Relaxed point defects in Ca3Ga3TaGe2O14 (P321)

Each is one defect in a periodic cell, named by the atoms that it adds and removes. Nearby atoms may have rearranged, and its site needn't be the most stable one. Unless it was free, the lattice is the bulk crystal's, which may come from another functional.

One interstitial H atom (Ca9Ga9Ge6HO42Ta3, charge +1), loosely relaxed in r2SCAN:
70
Lattice="8.1745 0 -5.0294 -4.0873 7.0793 -5.0294 4.0873 7.0793 5.0294" pbc="T T T"
Ga 5.088 5.308 -7.54
Ga 2.008 7.084 -7.54
Ga 5.106 8.804 -7.529
O 4.669 3.824 -6.493
O 0.932 8.189 -6.491
O 6.636 9.134 -6.509
O 2.818 6.118 -6.194
O 5.553 6.501 -6.216
O 3.854 8.706 -6.174
Ca 6.357 2.92 -5.057
Ca 2.374 4.084 -5.071
Ca -0.691 7.052 -5.078
Ca 7.537 7.183 -5.119
Ta 4.088 7.09 -5.032
Ca 2.134 9.901 -5.034
Ca 6.73 10.968 -5.002
Ta 8.12 14.122 -5.008
O 4.035 2.362 -4.019
O -0.031 9.398 -4.048
O 8.221 9.418 -4.019
O 6.944 1.03 -3.787
O 3.779 5.531 -3.806
O -2.639 7.596 -3.826
O 5.605 7.59 -3.818
O 2.904 8.122 -3.788
O 7.855 12.569 -3.786
O 0.798 3.309 -3.478
O -1.617 4.717 -3.481
O 0.785 6.095 -3.475
O 8.965 6.197 -3.544
O 4.959 10.425 -3.509
O 2.44 11.705 -3.523
O 4.803 13.242 -3.488
O 9.069 3.352 -3.417
O 6.543 4.593 -3.35
Ge 8.209 4.772 -2.844
Ge 4.064 11.784 -2.772
Ge -0.012 4.696 -2.698
Ga 5.035 5.298 -2.479
Ga 2.07 7.051 -2.538
Ga 5.111 8.835 -2.545
Ge 4.01 2.333 -2.287
Ge 0.017 9.401 -2.318
Ge 8.189 9.426 -2.284
O 2.45 2.082 -1.471
O 4.582 3.807 -1.457
O 1.019 8.186 -1.493
O 9.156 8.174 -1.477
O 6.609 9.205 -1.482
O 0.57 10.886 -1.499
O -0.308 1.509 -1.188
O 2.844 6.069 -1.18
O 3.893 8.639 -1.174
O 1.396 13.507 -1.153
O 10.86 6.043 -1.113
O 5.575 6.439 -1.132
O -0.023 4.68 -0.958
O 8.365 4.981 -1.05
O 4.048 11.78 -1.03
H 9.206 5.482 -0.944
Ca 2.416 4.034 -0.061
Ca 2.372 10.069 -0.069
Ta 4.075 7.065 -0.012
Ca 7.474 7.296 0.006
O 2.928 8.164 1.22
O 3.693 5.541 1.264
O 5.559 7.516 1.272
Ga 5.077 5.305 2.47
Ga 2.112 7.109 2.487
Ga 5.033 8.794 2.504

One interstitial H atom (Ca9Ga9Ge6HO42Ta3, charge -1), loosely relaxed in r2SCAN:
70
Lattice="8.1745 0 -5.0294 -4.0873 7.0793 -5.0294 4.0873 7.0793 5.0294" pbc="T T T"
Ga 5.464 8.856 -7.662
Ga 5.113 5.395 -7.621
Ga 2.073 7.12 -7.48
O 4.826 3.821 -6.567
O 0.902 8.116 -6.421
O 6.761 9.167 -6.368
O 4.035 8.571 -6.322
O 2.925 6.07 -6.24
O 5.711 6.345 -6.121
Ta 4.232 7.057 -5.086
Ca 7.607 7.253 -5.072
Ca 2.709 10.117 -5.1
Ca 6.555 11.04 -5.089
Ca 6.467 3.03 -5.025
Ca 2.389 4.109 -5.018
Ca -0.769 7.031 -4.99
O 4.112 2.373 -3.967
O 8.269 9.408 -4.018
O 6.831 0.984 -3.889
O 3.025 8.092 -3.852
O 7.831 12.469 -3.866
O 3.839 5.516 -3.83
O 5.663 7.664 -3.829
O -1.032 9.202 -3.819
O -2.787 7.289 -3.661
O -1.567 4.78 -3.551
O 4.767 10.399 -3.56
O 0.753 3.266 -3.526
O 8.784 3.251 -3.521
O 6.517 4.77 -3.451
O 9.031 6.028 -3.547
O 0.895 6.056 -3.544
H 1.272 9.744 -3.467
O 2.512 11.979 -3.527
O 4.939 13.201 -3.441
Ge 0.028 4.699 -2.755
Ge 8.135 4.709 -2.74
Ge 4.092 11.828 -2.714
Ga 2.145 7.075 -2.582
Ga 5.072 8.845 -2.551
Ga 10.186 7.076 -2.524
Ga 1.003 12.38 -2.511
Ga 5.032 5.297 -2.442
Ge 0.118 9.447 -2.445
Ge 8.181 9.473 -2.287
Ge 4.109 2.351 -2.228
O 0.996 8.117 -1.556
O 6.559 9.419 -1.553
O 2.49 2.247 -1.503
O 9.017 8.104 -1.502
O 4.828 3.758 -1.396
O 0.557 10.931 -1.446
O 2.947 6.033 -1.263
O -0.283 1.55 -1.183
O 10.933 6.036 -1.193
O 5.614 6.514 -1.174
O 3.853 8.642 -1.181
O 1.404 13.642 -1.214
O 0.075 4.65 -1.022
O 8.209 4.723 -1.003
O 4.056 11.777 -0.984
Ca 2.252 4.096 -0.001
Ta 12.126 7.021 0.013
Ta 4.109 7.068 0.002
Ca 7.553 7.07 0.037
Ca 2.293 10.021 -0.035
O 3.817 5.492 1.185
O 5.58 7.643 1.188
O 2.845 8.058 1.189
Ga 5.096 8.805 2.54

One interstitial H atom (Ca9Ga9Ge6HO42Ta3, atomic moments summing to 0.7 μB), loosely relaxed in r2SCAN:
70
Lattice="8.1745 0 -5.0294 -4.0873 7.0793 -5.0294 4.0873 7.0793 5.0294" pbc="T T T"
Ga 5.109 5.272 -7.514
Ga 5.053 8.751 -7.519
Ga 2.042 7.12 -7.399
O 4.868 3.718 -6.512
O 6.507 9.273 -6.504
O 0.711 8.016 -6.417
O 3.675 8.512 -6.296
O 2.799 5.971 -6.164
O 5.524 6.512 -6.22
Ca 2.367 3.994 -4.956
Ca -0.734 6.646 -5.011
Ta 4.025 7 -4.979
Ca 7.474 7.014 -4.964
Ca 2.562 10.152 -5.014
Ca 6.531 11.081 -5.023
Ta 8.107 14.12 -4.99
Ca 6.489 3.003 -4.931
H -0.05 9.3 -4.735
O 0.073 10.055 -4.124
O 4.072 2.269 -3.999
O 8.137 9.429 -4.006
O -2.619 7.607 -3.859
O 6.871 0.944 -3.813
O 3.862 5.418 -3.84
O 5.508 7.629 -3.816
O 2.797 8.04 -3.83
O 7.951 12.526 -3.822
O 0.718 3.238 -3.457
O 8.743 3.215 -3.493
O -1.576 4.8 -3.522
O 6.6 4.979 -3.526
O 9.134 5.935 -3.545
O 4.737 10.349 -3.542
O 2.485 11.939 -3.483
O 0.912 5.99 -3.436
O 4.991 13.123 -3.423
Ge 0.002 4.656 -2.684
Ge 8.15 4.702 -2.697
Ge 4.083 11.788 -2.704
Ga 5.096 8.842 -2.502
Ga 0.945 12.277 -2.483
Ga 1.045 1.724 -2.412
Ga 5.087 5.335 -2.448
Ga 2.057 7.074 -2.419
Ge 4.084 2.334 -2.263
Ge -0.058 9.206 -2.35
Ge 8.19 9.392 -2.273
O 5.053 3.674 -1.617
O 9.012 7.993 -1.558
O 6.577 9.357 -1.509
O 0.583 10.73 -1.545
O 2.496 2.415 -1.448
O 0.977 8.065 -1.279
O -0.282 1.55 -1.15
O 3.025 6.008 -1.249
O 3.816 8.625 -1.195
O 1.413 13.557 -1.225
O 10.985 6.023 -1.142
O 5.644 6.505 -1.129
O 8.186 4.679 -0.965
O 4.032 11.692 -0.969
O -0.045 4.705 -0.949
Ta 4.159 7.117 0.048
Ca 2.215 9.952 -0.018
Ca 2.182 4.267 0.066
Ca 7.595 7.057 0.072
O 5.619 7.702 1.21
O 2.855 8.099 1.205
O 3.76 5.628 1.284
Ga 2.108 7.01 2.492
